Relaxed surfaces of SiW2 (I4/mcm)

Miller indices refer to the conventional cell with roughly a = 6.0 Å, c = 4.9 Å. A slab's termination, or an adsorbate's site, needn't be the most stable one. Unless it was free, the lattice is the bulk crystal's, which may come from another functional.

A (323) slab (18 Si and 36 W atoms), relaxed in r2SCAN:
54
Lattice="7.7002 0 0 -0.7376 9.6831 0 0 0 24.7067" pbc="T T F"
Si 1.464 1.641 7.24
Si 3.073 7.746 7.72
W 3.7 0.575 7.771
W 1.428 5.653 7.866
W 3.04 3.459 8.071
W 0.679 8.831 8.252
Si 5.462 4.35 8.359
W 0.155 3.482 8.537
W 5.313 8.583 8.773
Si 7.54 0.966 8.886
W 6.919 6.402 9.106
W 5.301 1.931 9.27
W 3.961 6.146 9.518
Si 1.609 7.108 9.786
W 2.223 1.655 9.863
W 3.008 9.127 10.158
Si 3.866 3.708 10.337
W 1.493 4.639 10.422
W 0.023 8.878 10.834
Si 6.144 0.173 10.897
W 6.187 4.386 10.966
W -0.057 2.155 11.364
Si -0.031 6.394 11.513
W 5.319 7.357 11.484
W 4.582 1.867 11.951
Si 2.269 2.903 12.099
W 2.299 7.104 12.157
W 3.764 4.889 12.549
Si 3.794 9.09 12.607
W 2.218 0.443 12.755
W 0.744 4.636 13.223
Si 6.094 5.599 13.194
W 6.857 0.155 13.343
W -0.124 7.607 13.741
Si 0.657 2.137 13.81
W 6.04 3.114 13.873
W 4.57 7.354 14.285
Si 2.197 8.285 14.37
W 3.054 2.866 14.549
W 4.577 0.655 14.844
Si 4.454 4.885 14.92
W 2.102 5.847 15.189
W 1.499 0.379 15.437
W 6.844 5.591 15.601
Si 6.96 1.344 15.821
W 0.75 3.41 15.933
W 5.908 8.511 16.17
Si 0.601 7.643 16.348
W 5.383 3.162 16.455
W 3.023 8.534 16.636
W 4.635 6.34 16.84
W 3.1 1.735 16.935
Si 2.99 4.247 16.987
Si 5.336 0.669 17.467

A (312) slab (14 Si and 28 W atoms), relaxed in r2SCAN:
42
Lattice="4.8636 0 0 0.0642 11.9263 0 0 0 24.7649" pbc="T T F"
W 0.696 1.272 7.687
W 2.918 3.314 7.734
Si 0.506 3.88 7.655
Si 3.144 9.766 7.805
W 2.958 0.298 8.443
W 0.673 10.47 8.382
W 1.904 5.576 9
W 4.165 7.681 9.034
Si 1.734 8.19 8.967
Si 4.28 2.253 9.465
W 4.212 4.768 9.86
W 1.823 2.752 9.981
W 0.604 0.137 10.348
W 3.111 10.042 10.429
Si 3.036 0.682 10.908
Si 0.653 6.71 10.881
W 0.632 9.165 11.334
W 3.032 7.257 11.368
W 4.282 2.705 11.903
W 1.811 4.686 11.859
Si 4.233 5.211 12.37
Si 1.862 11.099 12.395
W 1.749 1.68 12.862
W 4.285 11.625 12.906
W 0.6 7.146 13.431
W 3.064 9.053 13.397
Si 2.996 3.703 13.857
Si 0.579 9.6 13.884
W 2.985 6.268 14.336
W 0.564 4.247 14.417
W 4.209 1.632 14.784
W 1.884 11.543 14.905
Si 1.751 2.131 15.3
W 1.931 8.63 15.731
Si 4.362 8.12 15.798
W 4.191 10.734 15.765
W 3.073 4.086 16.322
W 0.559 5.841 16.383
W 3.114 1.071 17.031
Si 2.952 6.545 16.96
Si 0.661 0.504 17.11
W 0.472 3.112 17.078

A (314) slab (20 Si and 40 W atoms), relaxed in r2SCAN:
60
Lattice="4.8636 0 0 2.3997 17.335 0 0 0 24.3422" pbc="T T F"
Si 5.583 7.967 7.337
Si 4.383 16.341 7.271
W 0.55 1.079 7.699
W 6.821 15.908 7.673
W 1.784 5.646 7.963
W 3.221 8.731 8.043
Si 1.873 3.194 8.084
Si 5.594 12.094 8.334
W 4.133 14.134 8.628
W 4.33 3.934 8.693
W 3.172 11.444 8.652
W 3.038 0.995 8.756
W 4.238 6.601 9.233
W 5.374 9.704 9.304
Si 1.757 7.491 9.566
Si 5.406 15.974 9.671
W 6.745 13.837 9.879
W 3.019 16.736 9.851
W 0.648 2.083 10.349
W 1.782 4.98 10.365
Si 3.046 2.809 10.508
Si 1.772 11.43 10.693
W 3.146 9.293 10.755
W 4.261 12.176 10.878
W 3.046 0.406 11.481
Si 3.072 6.864 11.575
W 4.249 14.79 11.569
W 4.316 4.662 11.719
W 5.483 7.614 11.752
Si 6.683 15.528 11.764
Si 4.34 2.27 12.578
W 5.54 10.184 12.59
W 1.843 13.136 12.623
W 1.911 3.007 12.773
Si 3.088 10.933 12.767
W 0.714 0.056 12.861
W 1.898 5.621 13.465
Si 4.388 6.368 13.649
W 3.014 8.504 13.588
Si 3.114 14.989 13.834
W 4.377 12.817 13.977
W 5.512 15.715 13.993
W 3.141 1.061 14.491
W 4.278 3.96 14.463
Si 0.754 1.824 14.672
Si 4.403 10.306 14.777
W 5.649 8.094 15.038
W 1.921 11.197 15.11
W 6.694 13.863 15.65
W 3.122 16.803 15.586
W 2.027 3.664 15.714
W 2.988 6.353 15.69
Si 5.429 5.703 16.008
W 2.939 9.067 16.299
Si 4.287 14.604 16.258
W 4.376 12.151 16.379
W 5.61 16.718 16.643
W 4.202 1.889 16.669
Si 5.441 9.83 17.005
Si 1.777 1.456 17.072

A (213) slab (16 Si and 32 W atoms), relaxed in r2SCAN:
48
Lattice="4.8636 0 0 -1.2319 12.7844 0 0 0 25.8049" pbc="T T F"
Si 0.753 12.135 7.43
W 0.586 1.52 7.734
W 3.207 11.76 7.805
Si 1.926 3.682 8.07
W 4.382 4.207 8.647
Si 1.942 7.822 8.746
W 3.062 1.429 8.791
W 0.524 9.941 8.884
W -0.463 7.137 9.124
Si 1.793 11.884 9.793
W 1.697 5.499 9.908
W -0.594 12.643 9.954
W 3.117 9.724 10.084
W 0.63 2.548 10.315
Si 2.992 3.345 10.461
Si 2.988 7.372 11.12
W 0.624 8.147 11.228
W 3.068 0.984 11.519
W 4.354 5.239 11.451
W 0.635 10.783 11.744
Si 3.067 11.558 11.875
Si 4.309 2.935 12.568
W 1.877 3.68 12.684
W 0.715 0.751 12.909
W 3.045 9.234 12.896
W 1.883 6.305 13.121
Si -0.549 7.049 13.237
Si -0.539 11.211 13.93
W 1.893 11.986 14.061
W 0.692 9.001 14.286
W 4.27 4.746 14.354
W 3.136 1.838 14.577
Si 0.772 2.613 14.685
Si 0.768 6.64 15.344
W 3.13 7.436 15.49
W 0.643 0.261 15.721
W 2.063 4.485 15.897
W 3.122 10.126 15.85
Si 0.735 10.885 16.012
W 4.223 2.847 16.681
W 3.236 0.044 16.921
W 0.698 8.556 17.013
Si 1.818 2.163 17.059
W 4.242 5.777 17.158
Si 1.834 6.303 17.735
W -0.679 11.009 18
W 3.174 8.465 18.071
Si 1.775 10.634 18.374

A (213) slab (16 Si and 32 W atoms), relaxed in r2SCAN:
48
Lattice="4.8636 0 0 -1.2319 12.7844 0 0 0 25.1702" pbc="T T F"
Si -0.539 12.63 7.182
W 3.197 0.643 7.786
Si 0.713 3.978 7.755
W 0.564 10.427 8.005
W 3.142 3.335 8.147
W 4.13 5.997 8.078
Si 0.671 8.029 8.367
W 3.12 8.777 8.888
W 0.477 1.735 8.984
W 1.809 5.891 9.159
W 3.017 11.461 9.234
Si 0.521 12.369 9.464
Si 1.764 3.574 10.171
W 4.254 4.368 10.293
W 3.121 1.46 10.483
W 0.564 9.942 10.473
W -0.591 7.055 10.69
Si 1.817 7.794 10.799
Si 1.845 11.902 11.522
W -0.607 12.644 11.662
W 3.104 9.73 11.841
W 1.829 5.464 11.904
W 0.638 2.507 12.142
Si 3.072 3.26 12.269
Si 3.088 7.425 12.901
W 0.659 8.178 13.028
W 3.056 0.955 13.33
W 4.331 5.221 13.266
W 0.671 10.825 13.508
Si 3.083 11.567 13.648
Si 4.343 2.891 14.371
W 1.887 3.629 14.481
W 0.732 0.743 14.697
W 3.039 9.225 14.688
W 1.905 6.317 14.877
Si -0.468 7.11 14.999
Si -0.457 11.1 15.706
W 1.911 12.008 15.936
W 4.351 4.794 16.011
W 0.819 8.95 16.186
W 3.04 1.908 16.282
Si 0.625 2.656 16.803
W 3.018 7.35 17.023
W 2.029 4.687 17.092
W 0.732 0.257 17.165
Si 0.583 6.706 17.415
W 2.963 10.042 17.384
Si 0.603 10.839 17.988

A (413) slab (20 Si and 40 W atoms), relaxed in r2SCAN:
60
Lattice="4.8636 0 0 1.2961 16.4565 0 0 0 26.0839" pbc="T T F"
Si 4.268 14.255 7.189
W 3.134 0.178 7.873
Si 4.2 2.476 8.146
W 1.779 14.984 8.062
W 5.427 12.409 8.703
Si 3 12.896 8.681
W 4.446 4.827 8.879
W 1.749 3.132 9.039
W 3.072 10.425 9.015
Si 0.677 7.164 9.298
W 0.592 0.614 9.585
W 5.448 9.678 9.842
W 4.3 15.013 9.834
W 3.055 7.876 9.905
Si 3.036 1.213 10.076
W 1.826 5.187 10.613
Si 1.869 11.725 10.682
W 1.834 14.221 10.839
W 4.308 3.255 10.856
Si 4.239 5.888 11.087
W 4.267 12.305 11.109
W 3.064 9.698 11.723
Si 3.097 16.27 11.713
W 1.771 2.373 11.924
W 0.684 7.817 11.941
W 4.234 0.394 12.161
Si 5.471 10.357 12.257
Si 3.06 4.419 12.754
W 4.237 14.336 12.92
W 2.979 6.948 12.997
W 1.885 12.371 13.087
W 0.626 4.983 13.164
Si 1.803 14.901 13.33
Si 4.256 8.963 13.826
W 4.197 2.469 13.923
W 4.18 11.502 14.143
W 1.797 0.49 14.16
Si 1.767 3.05 14.37
W 1.8 9.622 14.361
W 0.597 7.014 14.975
Si 5.488 13.432 14.997
W 3.03 5.098 15.245
W 5.419 16.064 15.228
Si 2.994 7.594 15.402
W 3.038 14.132 15.471
Si 0.532 1.65 16.008
W 0.563 4.306 16.25
W 4.28 9.642 16.242
W 1.809 11.443 16.179
W 2.975 2.249 16.499
Si 4.187 12.156 16.786
W 3.114 16.188 17.044
W 1.791 8.895 17.069
W 5.281 14.493 17.205
Si 1.863 6.423 17.403
W 4.3 6.911 17.381
Si 4.231 0.387 17.937
W 3.085 4.336 18.022
W 0.434 2.685 18.211
Si 0.596 5.064 18.895
